Relaxed structures: Fm-3m CaSe(100) on P4/nmm BaZrN2(001)

1 cell of CaSe(100) on 1 of BaZrN2(001), with [01-1] along [100]; the film is strained by −0.6% and −0.6% in the plane and +0.4% along its normal. The learned potential PET-MAD placed the film on the substrate, for up to three pairs of terminations. DFT then relaxed up to 6 Å on each side of the interface, with the rest of the substrate held and the rest of the film rigid, and the same atoms of each slab alone.

The interface (6 Ba, 7 Ca, 12 N, 7 Se and 6 Zr atoms), relaxed in r2SCAN+rVV10:
38
Lattice="4.1627 0 0 0 4.1627 0 0 0 57.6" pbc="T T F"
Ba 0.007 2.078 7.149
N 2.077 4.157 7.497
Zr 2.082 4.161 9.473
N 2.081 2.079 10.21
N 0.002 4.159 10.207
Zr 0 2.081 10.93
N 0 2.081 12.92
Ba 2.081 0 13.103
Ba 0 2.081 15.647
N 2.081 0 15.83
Zr 2.081 0 17.822
N 0 0 18.556
N 2.081 2.081 18.556
Zr 0 2.081 19.29
N 0 2.081 21.281
Ba 2.081 0 21.464
Ba 0 2.081 24.009
N 2.081 0 24.192
Zr 2.082 0.001 26.179
N 0 0.001 26.921
N 2.082 2.083 26.921
Zr 0.001 2.083 27.661
N 0.001 2.084 29.644
Ba 2.083 0.001 29.672
Ca 0.001 2.086 32.438
Se 2.083 0.005 32.698
Se 0.002 2.088 35.523
Ca 2.083 0.006 35.604
Se 2.083 0.006 38.523
Ca 0.002 2.088 38.523
Ca 2.083 0.006 41.496
Se 0.002 2.088 41.496
Se 2.083 0.006 44.469
Ca 0.002 2.088 44.469
Se 0.001 2.088 47.413
Ca 2.086 0.008 47.451
Ca 0.002 2.088 50.314
Se 2.084 0.006 50.43

The strained slab of Fm-3m CaSe(100) alone (7 Ca and 7 Se atoms), relaxed in r2SCAN+rVV10:
14
Lattice="4.1627 0 0 0 4.1627 0 0 0 32" pbc="T T F"
Se 2.084 0.01 7.07
Ca 0.003 2.091 7.184
Ca 2.083 0.01 10.041
Se 0.002 2.092 10.081
Se 2.084 0.012 13.024
Ca 0.003 2.093 13.024
Ca 2.084 0.012 15.996
Se 0.003 2.093 15.996
Se 2.084 0.012 18.969
Ca 0.003 2.093 18.969
Se 0.003 2.093 21.914
Ca 2.088 0.014 21.952
Ca 0.004 2.093 24.815
Se 2.085 0.011 24.93
